Relaxed structures: Pbcm CaNb2O4(011) on Pna21 MgSiN2(100)

1 cell of CaNb2O4(011) on 2 of MgSiN2(100), with [100] along [001]; the film is strained by −1.5% and −2.6% in the plane and +1.6% along its normal. The learned potential PET-MAD placed the film on the substrate, for up to three pairs of terminations. DFT then relaxed up to 6 Å on each side of the interface, with the rest of the substrate held and the rest of the film rigid, and the same atoms of each slab alone.

The interface (18 Ca, 28 Mg, 56 N, 36 Nb, 72 O and 28 Si atoms), relaxed in r2SCAN+rVV10:
238
Lattice="4.9739 0 0 0 12.8906 0 0 0 56" pbc="T T F"
N 0.395 5.487 6.917
N 0.395 11.932 6.917
Mg 2.405 5.611 6.964
Mg 2.405 12.056 6.964
N 0.695 2.598 7.264
N 0.695 9.043 7.264
Si 2.312 2.469 7.479
Si 2.312 8.914 7.479
N 3.196 3.856 7.708
N 3.196 10.301 7.708
Mg 4.969 0.757 7.815
Si 4.957 4.114 7.77
Mg 4.969 7.202 7.815
Si 4.957 10.56 7.77
N 2.885 0.973 8.014
N 2.885 7.418 8.014
N 0.364 4.202 9.537
N 0.364 10.648 9.537
Si 2.409 0.785 9.744
Mg 2.485 4.057 9.714
Si 2.409 7.231 9.744
Mg 2.485 10.502 9.714
N 0.696 0.611 9.83
N 0.696 7.056 9.83
N 3.193 5.838 10.358
N 3.193 12.283 10.358
Mg 4.971 2.423 10.516
Si 4.924 5.625 10.452
Mg 4.971 8.868 10.516
Si 4.924 12.07 10.452
N 2.866 2.216 10.648
N 2.866 8.662 10.648
N 0.383 5.444 12.144
N 0.383 11.889 12.144
Si 2.422 2.414 12.347
Mg 2.485 5.654 12.276
Si 2.422 8.859 12.347
Mg 2.485 12.099 12.276
N 0.694 2.606 12.46
N 0.694 9.052 12.46
N 3.18 3.839 12.974
N 3.18 10.284 12.974
Si 4.909 4.031 13.087
Si 4.909 10.476 13.087
Mg 4.971 0.792 13.158
Mg 4.971 7.237 13.158
N 2.87 1.001 13.29
N 2.87 7.447 13.29
N 0.383 4.224 14.774
N 0.383 10.669 14.774
Mg 2.485 4.014 14.906
Mg 2.485 10.46 14.906
Si 2.422 0.809 14.978
Si 2.422 7.254 14.978
N 0.694 0.616 15.09
N 0.694 7.061 15.09
N 3.18 5.829 15.605
N 3.18 12.274 15.605
Si 4.909 5.637 15.717
Si 4.909 12.082 15.717
Mg 4.971 2.431 15.789
Mg 4.971 8.876 15.789
N 2.87 2.221 15.921
N 2.87 8.667 15.921
N 0.383 5.444 17.405
N 0.383 11.889 17.405
Mg 2.485 5.654 17.537
Mg 2.485 12.099 17.537
Si 2.422 2.414 17.608
Si 2.422 8.859 17.608
N 0.694 2.606 17.721
N 0.694 9.052 17.721
N 3.18 3.839 18.235
N 3.18 10.284 18.235
Si 4.909 4.031 18.348
Si 4.909 10.476 18.348
Mg 4.971 0.792 18.419
Mg 4.971 7.237 18.419
N 2.87 1.001 18.551
N 2.87 7.447 18.551
N 0.377 4.232 20.053
N 0.37 10.696 20.061
Si 2.42 0.791 20.211
Mg 2.48 4.047 20.157
Si 2.42 7.248 20.24
Mg 2.493 10.458 20.213
N 0.692 0.64 20.348
N 0.691 7.045 20.335
N 3.169 5.825 20.872
N 3.166 12.298 20.907
Si 4.892 5.656 21.007
Mg 4.956 8.827 21.008
Si 4.893 12.131 20.983
N 2.897 2.22 21.081
Mg 0.013 2.449 21.051
N 2.858 8.652 21.165
Si 2.467 2.344 22.72
N 0.348 5.505 22.72
N 0.37 12.006 22.727
Mg 2.471 5.702 22.848
Si 2.46 8.779 22.908
N 0.724 9.085 22.935
Mg 2.464 12.16 22.925
N 0.756 2.641 23.011
N 3.196 10.299 23.331
Si 4.828 10.467 23.268
N 3.159 3.8 23.384
Si 4.877 4.068 23.597
Mg 4.848 0.941 23.911
N 2.765 1.089 23.895
N 2.838 7.416 23.85
Mg 4.916 7.4 23.917
Nb 1.995 2.936 25.145
O 0.414 1.679 25.681
O 0.459 8.089 25.732
O 2.84 4.596 26.034
Ca 2.297 6.79 26.144
O 2.592 10.928 26.088
Ca 1.862 0.124 26.469
Nb 4.522 3.444 26.491
Nb 1.069 9.692 26.569
O 2.841 2.215 26.982
O 0.172 11.544 27.186
O 0.369 5.19 27.289
O 2.65 8.709 27.293
Nb 1.987 4.018 27.841
Nb 3.446 10.516 27.858
O 0.329 2.856 28.358
O 0.131 9.349 28.369
O 2.812 5.834 28.573
O 2.661 12.31 28.62
Ca 3.682 1.48 29.1
Nb 4.483 4.661 29.154
Ca 3.665 7.828 29.222
Nb 0.989 11.102 29.17
O 2.794 3.474 29.755
O 2.663 9.91 29.759
O 0.313 6.458 29.962
O 0.172 12.87 29.961
Nb 1.968 5.31 30.475
Nb 3.514 11.686 30.529
O 0.317 4.124 31.031
O 0.194 10.523 31.052
O 2.699 0.623 31.222
O 2.8 7.098 31.281
Nb 4.466 5.886 31.828
Ca 1.8 9.148 31.802
Nb 1.011 12.332 31.826
Ca 1.801 2.631 31.859
O 2.796 4.679 32.374
O 2.697 11.154 32.434
O 0.198 1.251 32.598
O 0.32 7.653 32.623
Nb 3.514 0.114 33.136
Nb 1.96 6.466 33.179
O 0.301 5.331 33.713
O 0.179 11.821 33.69
O 2.678 1.903 33.938
O 2.778 8.32 33.883
Nb 1.007 0.693 34.487
Ca 3.672 3.953 34.464
Nb 4.463 7.14 34.487
Ca 3.675 10.326 34.519
O 2.674 12.375 35.033
O 2.772 5.96 35.093
O 0.184 2.458 35.28
O 0.306 8.948 35.261
Nb 3.514 1.273 35.838
Nb 1.959 7.812 35.796
O 0.194 0.135 36.372
O 0.317 6.627 36.351
O 2.699 3.126 36.542
O 2.8 9.601 36.601
Nb 1.011 1.944 37.146
Nb 4.466 8.389 37.148
Ca 1.8 11.65 37.122
Ca 1.801 5.133 37.179
O 2.796 7.182 37.694
O 2.697 0.766 37.754
O 0.198 3.753 37.918
O 0.32 10.155 37.943
Nb 3.514 2.617 38.456
Nb 1.96 8.969 38.499
O 0.179 1.433 39.01
O 0.301 7.834 39.033
O 2.778 10.822 39.203
O 2.678 4.406 39.258
Nb 1.007 3.195 39.807
Ca 3.672 6.456 39.783
Nb 4.463 9.642 39.807
Ca 3.675 12.828 39.839
O 2.674 1.987 40.353
O 2.772 8.462 40.413
O 0.184 4.961 40.6
O 0.306 11.451 40.581
Nb 1.959 10.314 41.116
Nb 3.514 3.775 41.158
O 0.194 2.638 41.692
O 0.317 9.13 41.671
O 2.699 5.628 41.862
O 2.8 12.103 41.921
Ca 1.8 1.262 42.442
Nb 1.011 4.447 42.466
Ca 1.801 7.636 42.499
Nb 4.466 10.892 42.468
O 2.796 9.684 43.014
O 2.697 3.269 43.074
O 0.198 6.256 43.238
O 0.32 12.658 43.263
Nb 3.516 5.098 43.771
Nb 1.969 11.474 43.82
O 0.182 3.91 44.331
O 0.323 10.322 44.339
O 2.803 0.421 44.545
O 2.668 6.879 44.552
Nb 0.992 5.682 45.119
Ca 3.665 8.951 45.08
Nb 4.496 12.121 45.131
Ca 3.691 2.42 45.186
O 2.654 4.46 45.678
O 2.806 10.959 45.732
O 0.352 1.048 45.981
O 0.142 7.444 45.965
Nb 3.449 6.258 46.434
Nb 2.01 12.771 46.447
O 2.644 8.108 47.026
O 0.372 11.568 46.998
O 0.162 5.221 47.089
O 2.833 1.659 47.359
Ca 1.725 3.728 47.745
Nb 1.109 7.021 47.736
Nb 4.545 0.429 47.824
Ca 1.912 10.075 47.969
O 2.548 5.781 48.26
O 2.881 12.155 48.372
O 0.465 2.128 48.82
O 0.623 8.447 48.778
Nb 1.846 0.842 49.108

The strained slab of Pbcm CaNb2O4(011) alone (18 Ca, 36 Nb and 72 O atoms), relaxed in r2SCAN+rVV10:
126
Lattice="4.9739 0 0 0 12.8906 0 0 0 38.4" pbc="T T F"
Nb 1.901 3.078 7.236
O 0.517 1.817 7.513
O 0.645 8.394 7.465
O 2.857 4.696 8.054
O 2.537 11.026 8.091
Ca 1.851 6.75 8.351
Nb 4.509 3.501 8.516
Ca 1.698 0.176 8.608
Nb 1.065 9.78 8.592
O 2.823 2.279 8.999
O 0.351 5.249 9.345
O 2.604 8.704 9.32
O 0.139 11.615 9.274
Nb 1.979 4.045 9.903
Nb 3.428 10.538 9.888
O 0.308 2.861 10.373
O 0.122 9.354 10.384
O 2.773 5.853 10.635
O 2.634 12.345 10.674
Ca 3.665 1.491 11.16
Nb 4.459 4.678 11.212
Nb 0.972 11.116 11.227
Ca 3.637 7.863 11.26
O 2.772 3.488 11.805
O 2.644 9.918 11.804
O 0.286 6.474 12.012
O 0.152 12.889 12.017
Nb 1.942 5.324 12.533
Nb 3.491 11.696 12.575
O 0.295 4.135 13.084
O 0.172 10.534 13.106
O 2.677 0.634 13.275
O 2.778 7.108 13.334
Ca 1.779 2.641 13.912
Nb 4.444 5.897 13.881
Ca 1.778 9.158 13.855
Nb 0.989 12.343 13.879
O 2.774 4.69 14.428
O 2.675 11.165 14.488
O 0.176 1.261 14.652
O 0.297 7.663 14.676
Nb 3.492 0.124 15.189
Nb 1.938 6.477 15.232
O 0.157 11.831 15.743
O 0.279 5.342 15.766
O 2.756 8.33 15.936
O 2.655 1.913 15.991
Nb 0.985 0.703 16.54
Ca 3.65 3.964 16.517
Nb 4.44 7.15 16.54
Ca 3.653 10.336 16.572
O 2.75 5.97 17.146
O 2.652 12.386 17.087
O 0.162 2.469 17.333
O 0.283 8.959 17.314
Nb 1.937 7.822 17.849
Nb 3.492 1.283 17.891
O 0.172 0.145 18.426
O 0.295 6.637 18.404
O 2.677 3.136 18.595
O 2.778 9.611 18.654
Nb 0.989 1.955 19.199
Ca 1.779 5.143 19.232
Nb 4.444 8.399 19.201
Ca 1.778 11.661 19.175
O 2.774 7.192 19.748
O 2.675 0.777 19.808
O 0.176 3.764 19.972
O 0.297 10.166 19.996
Nb 3.492 2.627 20.509
Nb 1.938 8.979 20.552
O 0.157 1.443 21.063
O 0.279 7.844 21.086
O 2.655 4.416 21.311
O 2.756 10.832 21.256
Ca 3.65 6.466 21.837
Nb 0.985 3.205 21.86
Nb 4.44 9.653 21.86
Ca 3.653 12.839 21.892
O 2.652 1.998 22.407
O 2.75 8.473 22.466
O 0.283 11.461 22.634
O 0.162 4.971 22.653
Nb 3.492 3.786 23.211
Nb 1.937 10.325 23.169
O 0.172 2.648 23.746
O 0.295 9.14 23.724
O 2.677 5.639 23.915
O 2.778 12.114 23.974
Ca 1.778 1.273 24.495
Nb 0.989 4.457 24.519
Nb 4.444 10.902 24.521
Ca 1.779 7.646 24.552
O 2.675 3.279 25.128
O 2.774 9.695 25.068
O 0.176 6.266 25.292
O 0.297 12.668 25.316
Nb 3.493 5.109 25.824
Nb 1.946 11.484 25.873
O 0.159 3.92 26.385
O 0.301 10.332 26.392
O 2.78 0.431 26.598
O 2.646 6.889 26.605
Ca 3.643 8.962 27.133
Ca 3.668 2.43 27.239
Nb 0.97 5.692 27.173
Nb 4.474 12.131 27.185
O 2.632 4.47 27.732
O 2.784 10.97 27.785
O 0.329 1.059 28.034
O 0.12 7.454 28.018
Nb 3.426 6.268 28.488
Nb 1.988 12.781 28.5
O 0.139 5.232 29.142
O 2.621 8.119 29.079
O 0.349 11.578 29.051
O 2.811 1.669 29.412
Ca 1.702 3.738 29.798
Nb 1.087 7.031 29.789
Nb 4.523 0.44 29.877
Ca 1.889 10.086 30.022
O 2.526 5.791 30.313
O 2.859 12.165 30.425
O 0.6 8.457 30.832
O 0.443 2.138 30.873
Nb 1.824 0.853 31.161
